Relaxed structures from a DFT study of Zn on Sn's site in free-standing monolayer SnO

They can include metastable forms and reference structures, such as a clean host or a free molecule. Learned potentials proposed many of the starting structures, and made any amorphous part.

A slab (O50Sn49Zn, charge -1, net moment 1 μB), relaxed in HSE06:
100
Lattice="18.8887 0 0 0 18.8887 0 0 0 18" pbc="T T F"
Sn 1.736 1.743 7.823
Sn 16.909 1.838 7.782
Sn 16.827 16.829 7.761
Sn 1.843 16.963 7.795
Sn 5.635 1.841 7.902
Sn 9.571 1.99 7.917
Sn 13.318 1.972 7.881
Sn 5.518 5.503 7.898
Sn 1.822 5.577 7.907
Sn 9.41 5.632 7.889
Sn 13.333 5.807 7.883
Sn 17.105 5.765 7.9
Sn 9.281 9.301 7.873
Sn 5.581 9.385 7.894
Sn 13.199 9.415 7.892
Sn 1.98 9.532 7.925
Sn 17.146 9.554 7.93
Sn 13.081 13.055 7.885
Sn 9.376 13.161 7.888
Sn 16.988 13.176 7.892
Sn 5.762 13.332 7.887
Sn 1.985 13.355 7.89
Sn 13.158 16.938 7.884
Sn 5.787 17.126 7.897
Sn 9.554 17.102 7.919
O 18.746 16.815 8.748
O 16.764 18.748 8.737
O 13.256 0.02 8.931
O 18.715 1.789 8.935
O 16.986 3.84 8.932
O 11.192 9.322 8.949
O 5.687 11.365 8.944
O 3.864 17.045 8.928
O 3.671 1.775 8.955
O 7.638 1.948 8.982
O 1.762 3.621 8.999
O 13.361 3.958 9.01
O 7.438 5.541 8.982
O 11.383 5.755 8.954
O 15.243 5.859 9.046
O 5.515 7.405 8.992
O 1.928 7.568 8.973
O 15.182 9.505 8.962
O 9.278 11.178 8.985
O 2.048 11.498 9.049
O 14.984 13.062 8.963
O 0.064 13.296 8.964
O 13.062 14.932 8.978
O 9.48 15.125 8.957
O 5.844 15.259 9.034
O 1.796 18.761 8.972
O 5.741 0.06 9.145
O 9.622 0.148 9.071
O 15.127 1.946 9.111
O 11.501 2.045 9.087
O 5.565 3.647 9.131
O 9.518 3.847 9.142
O 3.642 5.509 9.113
O 0.034 5.679 9.149
O 9.305 7.441 9.105
O 17.168 7.71 9.084
O 7.389 9.301 9.092
O 0.174 9.595 9.119
O 13.093 11.187 9.136
O 11.175 13.049 9.096
O 7.586 13.24 9.146
O 3.935 13.387 9.052
O 16.848 14.965 9.087
O 1.961 15.194 9.11
O 14.947 16.819 9.073
O 7.73 17.149 9.092
O 13.265 7.644 9.153
O 3.805 9.471 9.172
O 17.076 11.391 9.17
O 11.374 17.01 9.172
Zn 18.712 18.736 9.825
Sn 18.835 15.2 10.149
Sn 15.157 18.818 10.137
Sn 7.656 0.114 10.23
Sn 11.477 0.087 10.223
Sn 3.625 3.601 10.208
Sn 18.8 3.6 10.166
Sn 7.528 3.743 10.215
Sn 11.462 3.909 10.205
Sn 15.205 3.865 10.184
Sn 7.404 7.413 10.201
Sn 3.719 7.476 10.219
Sn 11.288 7.54 10.198
Sn 0.114 7.606 10.239
Sn 15.219 7.674 10.22
Sn 11.175 11.174 10.2
Sn 7.481 11.273 10.2
Sn 15.085 11.298 10.215
Sn 3.876 11.449 10.21
Sn 0.126 11.484 10.233
Sn 11.282 15.032 10.207
Sn 14.979 14.965 10.186
Sn 7.656 15.199 10.215
Sn 3.871 15.253 10.189
Sn 3.637 18.842 10.162

A slab (O50Sn49Zn, charge -1, net moment 1 μB), relaxed in HSE06:
100
Lattice="18.8887 0 0 0 18.8887 0 0 0 18" pbc="T T F"
Sn 1.786 1.764 7.811
Sn 16.875 1.805 7.785
Sn 16.852 16.882 7.764
Sn 1.907 17.025 7.781
Sn 5.717 1.906 7.889
Sn 13.236 1.943 7.873
Sn 9.566 2.022 7.903
Sn 1.787 5.526 7.908
Sn 5.533 5.558 7.89
Sn 9.457 5.732 7.878
Sn 17.069 5.679 7.901
Sn 13.353 5.815 7.881
Sn 9.325 9.334 7.867
Sn 5.51 9.362 7.886
Sn 1.901 9.494 7.927
Sn 13.292 9.465 7.889
Sn 17.172 9.557 7.927
Sn 9.353 13.091 7.879
Sn 13.13 13.078 7.878
Sn 5.704 13.271 7.877
Sn 17.041 13.273 7.89
Sn 1.978 13.39 7.888
Sn 13.095 16.909 7.874
Sn 9.503 17.033 7.905
Sn 5.83 17.119 7.883
O 18.808 16.893 8.709
O 16.755 18.753 8.814
O 3.771 1.825 8.928
O 18.732 1.774 8.87
O 11.288 9.381 8.912
O 9.427 15.029 8.946
O 3.944 17.09 8.942
O 13.148 18.87 8.923
O 9.578 0.117 8.994
O 7.694 2.018 9.026
O 1.782 3.586 9.041
O 16.928 3.742 8.954
O 13.311 3.937 8.981
O 7.482 5.649 8.952
O 11.429 5.831 8.963
O 5.477 7.424 9.033
O 1.846 7.501 8.967
O 17.158 7.648 9.023
O 7.366 9.303 9.016
O 15.267 9.544 9.005
O 9.289 11.148 9.047
O 5.596 11.306 8.959
O 1.985 11.491 9.003
O 11.191 13.014 9.042
O 15.053 13.145 8.955
O 0.094 13.39 9
O 13.047 14.926 9.001
O 5.83 15.205 8.986
O 14.901 16.839 9.028
O 1.881 18.816 8.98
O 5.831 0.099 9.088
O 15.032 1.889 9.09
O 11.433 2.04 9.12
O 5.635 3.728 9.124
O 9.546 3.94 9.092
O 3.63 5.504 9.08
O 18.871 5.577 9.149
O 15.231 5.8 9.084
O 9.367 7.533 9.135
O 13.347 7.685 9.127
O 13.192 11.241 9.146
O 17.132 11.46 9.115
O 7.527 13.148 9.115
O 3.89 13.365 9.075
O 16.89 15.077 9.103
O 2.011 15.268 9.085
O 7.718 17.089 9.134
O 3.701 9.427 9.166
O 0.133 9.564 9.179
O 11.292 16.945 9.168
Zn 18.756 18.765 9.818
Sn 3.726 0.004 10.146
Sn 15.078 18.799 10.134
Sn 11.394 0.049 10.209
Sn 7.685 0.117 10.219
Sn 18.785 3.534 10.169
Sn 3.675 3.621 10.201
Sn 7.58 3.837 10.205
Sn 15.144 3.803 10.186
Sn 11.449 3.943 10.196
Sn 0.061 7.54 10.236
Sn 3.657 7.451 10.219
Sn 7.419 7.471 10.192
Sn 11.36 7.609 10.192
Sn 15.259 7.662 10.218
Sn 7.436 11.224 10.193
Sn 11.236 11.187 10.195
Sn 3.797 11.417 10.207
Sn 15.164 11.365 10.212
Sn 0.123 11.517 10.233
Sn 11.246 14.979 10.196
Sn 14.995 15.017 10.182
Sn 7.618 15.121 10.203
Sn 3.895 15.268 10.18
Sn 18.886 15.3 10.15

A slab (O50Sn49Zn, charge -2), relaxed in HSE06:
100
Lattice="18.8887 0 0 0 18.8887 0 0 0 18" pbc="T T F"
Sn 1.77 1.89 7.141
Sn 17.104 1.908 7.137
Sn 1.792 16.883 7.143
Sn 17.061 16.896 7.14
Sn 5.421 1.843 7.238
Sn 13.448 1.872 7.238
Sn 9.419 5.431 7.239
Sn 5.714 5.6 7.22
Sn 13.147 5.604 7.219
Sn 1.93 5.849 7.224
Sn 16.969 5.854 7.222
Sn 5.894 9.441 7.221
Sn 9.429 9.402 7.223
Sn 12.972 9.412 7.22
Sn 16.913 13.042 7.233
Sn 1.937 13.056 7.234
Sn 13.083 13.248 7.223
Sn 5.795 13.271 7.227
Sn 9.448 13.407 7.245
Sn 5.471 17.015 7.242
Sn 13.408 17.035 7.238
Sn 9.433 1.759 7.257
Sn 1.999 9.471 7.257
Sn 16.884 9.454 7.256
Sn 9.448 17.17 7.255
O 2.029 18.829 7.92
O 16.832 18.848 7.91
O 9.44 11.423 8.234
O 18.866 16.644 8.239
O 7.399 1.767 8.281
O 11.466 1.788 8.279
O 18.881 2.14 8.284
O 14.993 5.798 8.34
O 0.009 5.974 8.273
O 9.419 7.375 8.261
O 5.878 7.527 8.327
O 12.983 7.509 8.348
O 14.842 9.435 8.31
O -0.002 9.472 8.27
O 4.034 9.468 8.321
O 12.944 11.317 8.334
O 5.929 11.354 8.34
O 18.866 12.953 8.257
O 3.946 13.1 8.33
O 14.914 13.074 8.344
O 7.44 17.14 8.299
O 11.459 17.152 8.308
O 13.494 0.02 8.418
O 3.559 1.998 8.448
O 15.316 2.03 8.441
O 5.579 3.72 8.38
O 13.284 3.743 8.395
O 1.882 4.071 8.368
O 17.01 4.09 8.379
O 7.579 5.465 8.431
O 11.262 5.465 8.418
O 3.889 5.793 8.365
O 1.907 14.781 8.447
O 16.932 14.782 8.426
O 5.678 15.139 8.389
O 13.208 15.137 8.359
O 9.456 15.369 8.422
O 3.619 16.814 8.435
O 15.244 16.837 8.449
O 5.381 18.875 8.424
O 9.422 3.529 8.469
O 2.024 7.712 8.51
O 16.873 7.701 8.519
O 7.719 9.412 8.524
O 11.138 9.393 8.521
O 2.023 11.235 8.528
O 16.842 11.213 8.527
O 7.662 13.385 8.474
O 11.235 13.37 8.48
O 9.443 0.029 8.576
Sn 7.376 0.011 9.542
Sn 11.506 0.029 9.543
Sn 7.463 3.595 9.542
Sn 11.39 3.607 9.542
Sn 0.002 3.875 9.47
Sn 3.674 3.854 9.542
Sn 15.206 3.877 9.54
Sn 7.646 7.435 9.544
Sn 11.201 7.425 9.546
Sn 3.953 7.609 9.536
Sn 14.929 7.595 9.534
Sn 0.005 7.67 9.547
Sn 3.977 11.303 9.534
Sn 14.89 11.272 9.533
Sn 18.877 11.256 9.548
Sn 15.117 14.994 9.55
Sn 18.862 14.962 9.486
Sn 7.532 15.286 9.548
Sn 11.367 15.283 9.544
Sn 3.434 18.851 9.462
Sn 15.436 18.876 9.459
Sn 7.688 11.398 9.553
Sn 11.189 11.38 9.552
Sn 3.74 14.992 9.556
Zn 18.873 18.818 10.863

A slab (O50Sn49Zn, charge -2), relaxed in HSE06:
100
Lattice="18.8887 0 0 0 18.8887 0 0 0 18" pbc="T T F"
Sn 1.786 1.937 7.14
Sn 17.105 1.935 7.138
Sn 1.798 16.926 7.141
Sn 17.094 16.923 7.14
Sn 5.44 1.863 7.243
Sn 13.452 1.86 7.241
Sn 9.447 5.443 7.242
Sn 5.755 5.61 7.221
Sn 13.137 5.612 7.219
Sn 1.938 5.858 7.223
Sn 16.952 5.859 7.222
Sn 5.914 9.441 7.217
Sn 9.445 9.434 7.221
Sn 12.977 9.444 7.216
Sn 1.951 13.043 7.226
Sn 16.943 13.043 7.226
Sn 5.78 13.276 7.222
Sn 13.111 13.276 7.221
Sn 9.445 13.436 7.244
Sn 5.455 17.035 7.242
Sn 13.437 17.032 7.242
Sn 9.447 1.746 7.258
Sn 2.006 9.454 7.254
Sn 16.886 9.455 7.254
Sn 9.445 17.165 7.256
O 2.039 18.876 7.913
O 16.852 18.874 7.91
O 9.447 7.402 8.246
O 9.445 11.462 8.236
O 7.417 1.768 8.286
O 11.476 1.766 8.286
O 0 2.181 8.273
O 3.919 5.803 8.345
O 14.971 5.805 8.345
O 0 5.976 8.257
O 5.915 7.53 8.332
O 12.976 7.533 8.33
O 4.05 9.45 8.31
O 0.002 9.458 8.265
O 14.842 9.453 8.309
O 5.931 11.352 8.331
O 12.96 11.354 8.332
O 0.003 12.935 8.252
O 3.945 13.09 8.34
O 14.948 13.09 8.338
O 0.002 16.675 8.256
O 7.423 17.144 8.293
O 11.467 17.142 8.292
O 5.381 0.007 8.428
O 13.511 0.004 8.427
O 3.579 2.036 8.447
O 15.313 2.034 8.446
O 5.618 3.738 8.388
O 13.275 3.737 8.383
O 1.895 4.102 8.392
O 16.994 4.102 8.389
O 7.624 5.475 8.442
O 11.271 5.477 8.442
O 1.918 14.785 8.412
O 16.976 14.784 8.414
O 5.648 15.152 8.379
O 13.243 15.151 8.38
O 9.444 15.379 8.442
O 3.604 16.846 8.448
O 15.289 16.843 8.446
O 9.448 3.522 8.459
O 2.03 7.7 8.52
O 16.86 7.701 8.52
O 7.741 9.432 8.524
O 11.15 9.435 8.524
O 2.036 11.211 8.523
O 16.857 11.212 8.523
O 7.641 13.404 8.461
O 11.248 13.405 8.46
O 9.446 0.014 8.579
Sn 7.378 0.011 9.544
Sn 11.515 0.01 9.543
Sn 7.496 3.601 9.545
Sn 11.399 3.6 9.544
Sn -0.001 3.905 9.473
Sn 3.7 3.883 9.545
Sn 15.191 3.882 9.543
Sn 7.68 7.453 9.545
Sn 11.213 7.455 9.545
Sn 3.974 7.607 9.531
Sn 14.917 7.609 9.531
Sn 0.001 7.664 9.544
Sn 0.002 11.246 9.544
Sn 3.985 11.289 9.53
Sn 14.907 11.29 9.53
Sn 7.689 11.418 9.547
Sn 11.201 11.419 9.547
Sn 0.003 14.973 9.478
Sn 3.729 15.003 9.549
Sn 15.163 15.002 9.548
Sn 7.51 15.296 9.546
Sn 11.38 15.296 9.545
Sn 3.434 18.884 9.464
Sn 15.458 18.882 9.462
Zn 0.001 0.047 10.862

A slab (O50Sn49Zn, charge -1, net moment 1 μB), relaxed in HSE06:
100
Lattice="18.8887 0 0 0 18.8887 0 0 0 18" pbc="T T F"
Sn 1.856 1.949 7.782
Sn 17.088 2.002 7.783
Sn 1.87 13.06 7.849
Sn 1.793 16.898 7.774
Sn 17.045 16.954 7.78
Sn 9.413 1.738 7.921
Sn 5.499 1.79 7.891
Sn 13.37 1.878 7.899
Sn 9.389 5.464 7.887
Sn 5.729 5.617 7.87
Sn 13.128 5.576 7.87
Sn 1.976 5.823 7.862
Sn 17.004 5.803 7.857
Sn 13.029 9.388 7.859
Sn 16.901 9.394 7.885
Sn 1.985 9.457 7.887
Sn 5.861 9.496 7.861
Sn 9.447 9.452 7.862
Sn 16.925 13.047 7.854
Sn 5.735 13.296 7.866
Sn 13.187 13.267 7.868
Sn 9.502 13.424 7.887
Sn 5.504 16.989 7.893
Sn 9.474 17.113 7.924
Sn 13.404 17.085 7.895
O 17.06 0.043 8.737
O 1.832 18.862 8.731
O 0.036 2.071 8.938
O 0.061 5.882 8.94
O 9.408 7.432 8.899
O 18.887 9.422 8.918
O 9.486 11.473 8.911
O 18.826 12.98 8.948
O 16.973 14.918 8.932
O 18.857 16.836 8.946
O 7.412 1.729 8.989
O 11.411 1.792 8.967
O 15.29 2.015 9.043
O 5.603 3.698 9.004
O 1.937 3.969 8.959
O 17.056 3.994 9.008
O 15.028 5.726 8.956
O 3.902 5.769 9.038
O 13.006 7.464 8.999
O 5.861 7.571 8.958
O 14.886 9.368 8.976
O 4.001 9.497 8.976
O 13.049 11.316 8.955
O 5.866 11.417 9.006
O 3.831 13.141 8.955
O 15.016 13.108 9.041
O 7.647 13.408 9.045
O 1.814 14.887 8.975
O 13.318 15.181 9.013
O 3.579 16.87 9.04
O 7.465 17.061 8.957
O 11.484 17.128 8.984
O 13.461 0.053 9.098
O 3.623 1.914 9.088
O 9.38 3.542 9.105
O 13.246 3.733 9.089
O 7.562 5.506 9.11
O 11.223 5.475 9.066
O 2.035 7.682 9.133
O 11.191 9.414 9.14
O 7.703 9.489 9.139
O 1.964 11.235 9.142
O 16.859 11.173 9.119
O 11.349 13.383 9.094
O 5.61 15.135 9.087
O 9.508 15.323 9.127
O 15.289 16.975 9.091
O 5.426 18.814 9.088
O 16.913 7.616 9.151
O 9.442 18.867 9.23
Zn 0.002 0.008 9.815
Sn 0.054 3.87 10.127
Sn 18.837 15.018 10.115
Sn 11.48 0.018 10.226
Sn 15.423 0.05 10.165
Sn 7.468 3.609 10.209
Sn 11.331 3.627 10.213
Sn 3.735 3.816 10.18
Sn 15.193 3.856 10.182
Sn 11.203 7.444 10.184
Sn 7.634 7.5 10.184
Sn 14.958 7.533 10.178
Sn 0.029 7.627 10.193
Sn 3.956 7.625 10.184
Sn 14.947 11.247 10.18
Sn 18.855 11.229 10.19
Sn 3.914 11.335 10.177
Sn 11.27 11.396 10.183
Sn 7.679 11.451 10.184
Sn 3.667 15.02 10.172
Sn 15.185 15.066 10.177
Sn 7.538 15.239 10.21
Sn 11.437 15.262 10.211
Sn 3.468 18.837 10.16
Sn 7.403 18.837 10.222

A slab (O50Sn49Zn, charge +2), relaxed in r2SCAN+rVV10:
100
Lattice="18.7767 0 0 0 18.7767 0 0 0 18" pbc="T T F"
Sn 17.018 5.838 7.324
Sn 13.174 1.879 7.426
Sn 17.029 1.912 7.39
Sn 9.231 2.046 7.441
Sn 13.24 5.513 7.43
Sn 5.913 13.009 7.419
Sn 5.711 16.938 7.446
Sn 1.873 1.823 7.484
Sn 5.408 1.909 7.546
Sn 1.871 5.84 7.462
Sn 13.027 9.241 7.547
Sn 9.566 13.141 7.547
Sn 9.364 17.044 7.456
Sn 9.313 5.482 7.555
Sn 5.456 5.659 7.598
Sn 9.488 9.176 7.599
Sn 5.739 9.344 7.565
Sn 1.858 9.631 7.59
Sn 16.825 9.632 7.605
Sn 1.982 13.066 7.618
Sn 1.976 16.666 7.585
Sn 13.152 16.988 7.645
Sn 13.106 13.146 7.816
Sn 16.624 13.254 8.162
O 17.079 3.805 8.284
O 11.27 2.031 8.407
O 1.799 3.775 8.43
O 15.207 17.524 8.41
O 11.36 5.382 8.547
O 15.224 5.651 8.538
O 3.986 13.042 8.514
O 5.867 14.944 8.484
O 18.66 16.121 8.468
O 9.301 0.231 8.608
O 7.308 2.004 8.599
O 16.955 7.683 8.58
O 9.573 11.174 8.629
O 9.405 15.132 8.573
O 5.543 0.038 8.682
O 0.01 1.768 8.664
O 13.449 3.623 8.667
O 7.33 5.538 8.697
O 0.028 5.78 8.663
O 13.168 7.307 8.679
O 1.807 7.76 8.659
O 14.896 9.331 8.689
O 3.791 9.541 8.673
O 12.964 11.143 8.674
O 5.877 11.198 8.727
O 7.736 13.078 8.719
O 3.912 16.736 8.682
O 7.526 17.023 8.685
O 11.162 17.092 8.723
O 13.102 0.162 8.753
O 15.481 1.742 8.796
O 5.307 3.753 8.754
O 3.559 5.769 8.822
O 9.42 7.218 8.803
O 5.573 7.544 8.81
O 7.67 9.242 8.769
O 18.713 9.657 8.754
O 3.491 1.743 8.854
O 9.291 3.732 8.899
O 11.261 9.138 8.918
O 11.314 13.3 8.945
O 2.091 14.831 8.901
O 1.809 18.34 8.889
O 1.899 11.428 8.988
O 18.609 13.18 9.022
Sn 16.864 16.689 8.952
O 16.643 11.335 9.098
O 13.218 15.398 9.111
O 14.593 13.044 9.396
Zn 0.148 0.062 9.584
Sn 0.01 3.844 9.696
Sn 15.286 3.79 9.741
O 16.38 14.945 9.728
Sn 7.441 0.119 9.827
Sn 11.148 0.21 9.804
Sn 11.309 3.674 9.825
Sn 15.071 7.431 9.801
Sn 18.744 7.665 9.847
Sn 4.119 14.88 9.817
Sn 7.613 15.043 9.795
Sn 7.324 3.737 9.926
Sn 3.51 3.783 9.899
Sn 11.325 7.21 9.92
Sn 7.504 7.388 9.948
Sn 3.673 7.666 9.924
Sn 7.707 11.199 9.892
Sn 3.962 11.314 9.906
Sn 3.742 18.622 9.943
Sn 11.234 11.119 9.98
Sn 11.122 15.25 9.973
Sn 14.914 0.19 10.06
Sn 14.743 10.981 10.134
Sn 18.763 11.289 10.136
O 17.262 18.224 10.11
Sn 0.405 14.837 10.174
Sn 14.469 14.698 10.676

A slab (O50Sn49Zn, charge +2), relaxed in rev-vdW-DF2:
100
Lattice="19.0771 0 0 0 19.0771 0 0 0 18" pbc="T T F"
Sn 17.316 1.984 7.341
Sn 17.305 5.962 7.299
Sn 13.4 1.911 7.415
Sn 9.384 2.064 7.426
Sn 13.441 5.6 7.394
Sn 1.907 5.95 7.441
Sn 6.023 13.235 7.404
Sn 5.794 17.215 7.43
Sn 9.516 17.335 7.442
Sn 1.899 1.861 7.463
Sn 5.482 1.934 7.525
Sn 9.456 5.552 7.522
Sn 13.219 9.388 7.523
Sn 5.848 9.503 7.543
Sn 9.724 13.374 7.537
Sn 5.545 5.744 7.573
Sn 9.638 9.328 7.575
Sn 1.911 9.798 7.566
Sn 17.086 9.785 7.582
Sn 2.033 13.268 7.611
Sn 1.994 16.919 7.576
Sn 13.39 17.266 7.652
Sn 13.314 13.364 7.823
Sn 16.883 13.445 8.155
O 17.375 3.895 8.252
O 11.467 2.051 8.399
O 1.822 3.844 8.405
O 18.939 16.337 8.445
O 15.504 17.835 8.392
O 11.528 5.451 8.511
O 15.473 5.758 8.497
O 4.063 13.258 8.504
O 5.964 15.197 8.48
O 9.455 0.24 8.622
O 0.004 1.794 8.643
O 7.415 2.026 8.57
O 17.228 7.824 8.585
O 1.855 7.906 8.643
O 9.729 11.364 8.607
O 9.557 15.404 8.567
O 5.609 0.038 8.677
O 13.669 3.694 8.653
O 5.383 3.807 8.739
O 7.446 5.61 8.679
O 0.043 5.901 8.658
O 13.357 7.41 8.654
O 15.108 9.467 8.663
O 3.88 9.705 8.659
O 19.023 9.825 8.712
O 13.161 11.328 8.658
O 5.994 11.391 8.71
O 7.873 13.31 8.723
O 3.957 16.998 8.668
O 7.639 17.315 8.673
O 11.359 17.382 8.702
O 13.345 0.168 8.764
O 15.742 1.799 8.752
O 3.618 5.867 8.809
O 9.567 7.325 8.764
O 5.675 7.661 8.787
O 7.803 9.393 8.763
O 3.529 1.775 8.853
O 9.438 3.772 8.888
O 11.432 9.284 8.915
O 2.115 15.053 8.907
O 1.82 18.636 8.864
O 1.949 11.61 8.998
O 18.894 13.361 9.007
O 11.494 13.535 8.951
Sn 17.149 16.955 8.976
O 16.886 11.492 9.093
O 13.442 15.662 9.135
O 14.822 13.253 9.42
Zn 0.143 0.07 9.563
Sn 0.016 3.926 9.682
Sn 15.538 3.875 9.716
O 16.64 15.191 9.743
Sn 7.547 0.127 9.826
Sn 11.342 0.216 9.809
Sn 11.487 3.733 9.813
Sn 15.295 7.551 9.786
Sn 19.058 7.814 9.84
Sn 4.182 15.123 9.819
Sn 7.738 15.304 9.797
Sn 3.562 3.849 9.891
Sn 7.438 3.784 9.914
Sn 11.493 7.313 9.902
Sn 7.631 7.499 9.933
Sn 3.75 7.795 9.915
Sn 7.843 11.388 9.889
Sn 4.049 11.498 9.905
Sn 3.78 18.922 9.94
Sn 15.193 0.225 10.044
Sn 11.408 11.292 9.975
Sn 11.304 15.514 9.979
Sn 14.968 11.145 10.134
Sn 19.072 11.455 10.13
Sn 0.388 15.046 10.171
O 17.582 18.488 10.159
Sn 14.712 14.933 10.701

A slab (O50Sn49Zn, charge +1, net moment 1 μB), relaxed in rev-vdW-DF2:
100
Lattice="19.0771 0 0 0 19.0771 0 0 0 18" pbc="T T F"
Sn 1.978 2.006 7.701
Sn 17.278 2.175 7.699
Sn 1.799 16.903 7.693
Sn 17.11 17.069 7.704
Sn 5.592 1.751 7.833
Sn 9.362 5.548 7.838
Sn 9.54 9.541 7.814
Sn 5.823 13.452 7.844
Sn 9.715 13.523 7.838
Sn 13.489 17.314 7.837
Sn 9.434 1.764 7.908
Sn 13.41 2.029 7.868
Sn 13.244 5.608 7.852
Sn 5.728 5.728 7.858
Sn 2.062 5.93 7.897
Sn 17.295 5.858 7.885
Sn 13.208 9.378 7.88
Sn 17.088 9.434 7.937
Sn 1.987 9.625 7.938
Sn 5.869 9.696 7.88
Sn 17.021 13.139 7.897
Sn 1.776 13.204 7.881
Sn 13.359 13.346 7.859
Sn 5.659 17.042 7.856
Sn 9.634 17.296 7.904
O 17.178 0.13 8.591
O 1.904 18.953 8.582
O 0.126 1.985 8.93
O 15.431 2.157 8.906
O 5.63 3.708 8.921
O 2.027 3.94 8.894
O 15.263 5.719 8.888
O 9.419 7.53 8.884
O 5.847 7.741 8.94
O 13.239 11.335 8.938
O 9.665 11.55 8.892
O 3.801 13.343 8.885
O 17.059 15.137 8.888
O 13.461 15.365 8.927
O 3.637 16.913 8.903
O 18.957 17.096 8.934
O 7.621 17.172 8.947
O 13.583 0.192 9.049
O 7.435 1.692 9.027
O 11.449 1.888 8.953
O 11.237 5.533 8.986
O 19.074 9.527 9.004
O 7.833 13.535 8.975
O 1.705 15.067 9.037
O 11.643 17.37 9.021
O 5.493 18.875 9.047
O 3.697 1.834 9.068
O 9.345 3.606 9.082
O 17.365 4.001 9.051
O 7.527 5.618 9.149
O 3.939 5.835 9.15
O 0.188 5.908 9.068
O 13.162 7.424 9.079
O 15.064 9.339 9.057
O 11.337 9.421 9.117
O 4.009 9.724 9.055
O 7.746 9.658 9.114
O 5.907 11.643 9.082
O 18.885 13.157 9.076
O 11.56 13.459 9.145
O 9.729 15.458 9.087
O 15.39 17.243 9.07
Zn 0.004 0.002 9.193
O 13.327 3.824 9.183
O 17.163 7.621 9.24
O 2.094 7.819 9.178
O 16.983 11.241 9.17
O 1.905 11.436 9.237
O 15.15 13.238 9.154
O 5.737 15.239 9.171
O 9.536 19.067 9.269
Sn 15.527 0.161 10.049
Sn 3.552 18.912 10.054
Sn 7.462 3.66 10.226
Sn 11.33 3.727 10.234
Sn 3.821 3.807 10.192
Sn 0.171 3.883 10.17
Sn 15.362 3.923 10.195
Sn 11.256 7.468 10.192
Sn 15.146 7.498 10.231
Sn 7.653 7.637 10.198
Sn 11.432 11.441 10.199
Sn 3.924 11.568 10.233
Sn 7.817 11.608 10.193
Sn 3.708 15.145 10.184
Sn 18.912 15.189 10.168
Sn 7.733 15.338 10.226
Sn 15.268 15.263 10.193
Sn 11.616 15.409 10.228
Sn 11.568 0.092 10.257
Sn 0.095 7.714 10.307
Sn 4.006 7.773 10.268
Sn 15.076 11.295 10.267
Sn 18.981 11.345 10.306
Sn 7.496 18.965 10.26

A slab (O50Sn49Zn), relaxed in rev-vdW-DF2:
100
Lattice="19.0771 0 0 0 19.0771 0 0 0 18" pbc="T T F"
Sn 16.914 1.836 7.699
Sn 1.964 1.917 7.71
Sn 17.012 17.065 7.704
Sn 2.111 17.235 7.697
Sn 1.776 5.576 7.846
Sn 17.118 5.693 7.841
Sn 9.482 9.498 7.836
Sn 2.014 13.462 7.846
Sn 17.281 13.455 7.844
Sn 13.246 1.857 7.884
Sn 5.898 1.998 7.895
Sn 9.651 2.013 7.938
Sn 5.677 5.681 7.864
Sn 9.637 5.844 7.87
Sn 13.458 5.854 7.855
Sn 5.544 9.398 7.854
Sn 1.824 9.495 7.902
Sn 17.333 9.637 7.899
Sn 13.483 9.654 7.854
Sn 9.395 13.208 7.867
Sn 5.667 13.309 7.854
Sn 13.316 13.283 7.857
Sn 13.156 17.037 7.887
Sn 9.504 17.12 7.938
Sn 5.897 17.296 7.886
O 18.928 1.867 8.636
O 0.037 17.132 8.588
O 1.932 0.047 8.939
O 3.899 1.938 8.894
O 16.965 3.691 8.897
O 13.382 3.877 8.926
O 7.662 5.792 8.946
O 7.481 9.411 8.942
O 11.485 9.592 8.896
O 15.312 13.377 8.934
O 5.78 15.311 8.932
O 15.092 17.041 8.945
O 17.034 18.943 8.898
O 9.597 0.037 9.013
O 3.692 5.587 8.983
O 11.604 5.913 9.038
O 1.757 7.474 8.984
O 17.25 7.652 8.963
O 13.516 7.818 9.05
O 15.463 9.692 9.04
O 5.564 11.31 8.971
O 1.927 11.516 8.954
O 17.364 11.616 9.048
O 11.328 13.189 8.968
O 0.155 13.579 9.03
O 9.413 15.097 9.028
O 2.112 15.446 8.964
O 3.997 17.344 8.985
O 13.194 18.953 9.022
O 5.912 0.153 9.109
O 15.099 1.779 9.064
O 7.815 2.068 9.139
O 1.831 3.649 9.052
O 5.784 3.86 9.138
O 9.692 4.008 9.083
O 18.949 5.523 9.073
O 15.296 5.792 9.129
O 5.573 7.512 9.104
O 9.572 7.697 9.131
O 3.644 9.412 9.122
O 9.397 11.307 9.097
O 7.479 13.209 9.097
O 3.859 13.402 9.136
O 13.22 15.106 9.092
O 17.161 15.331 9.07
O 11.478 1.971 9.224
O 0.058 9.575 9.245
O 13.415 11.468 9.153
O 11.31 17.02 9.197
O 7.701 17.197 9.22
Zn 19.021 19.034 9.196
Sn 18.929 3.559 10.087
Sn 0.098 15.504 10.083
Sn 3.854 0.106 10.16
Sn 3.778 3.747 10.199
Sn 15.202 3.776 10.187
Sn 11.564 3.967 10.246
Sn 3.664 7.482 10.228
Sn 19.039 7.531 10.247
Sn 7.575 7.61 10.21
Sn 15.38 7.739 10.225
Sn 11.547 7.773 10.208
Sn 7.473 11.291 10.206
Sn 3.756 11.416 10.224
Sn 11.4 11.377 10.207
Sn 15.385 11.553 10.223
Sn 7.574 15.182 10.247
Sn 15.216 15.216 10.192
Sn 3.927 15.389 10.187
Sn 15.184 18.941 10.159
Sn 7.752 0.097 10.303
Sn 7.733 3.964 10.257
Sn 0.116 11.6 10.251
Sn 11.32 15.07 10.251
Sn 11.409 19.034 10.296
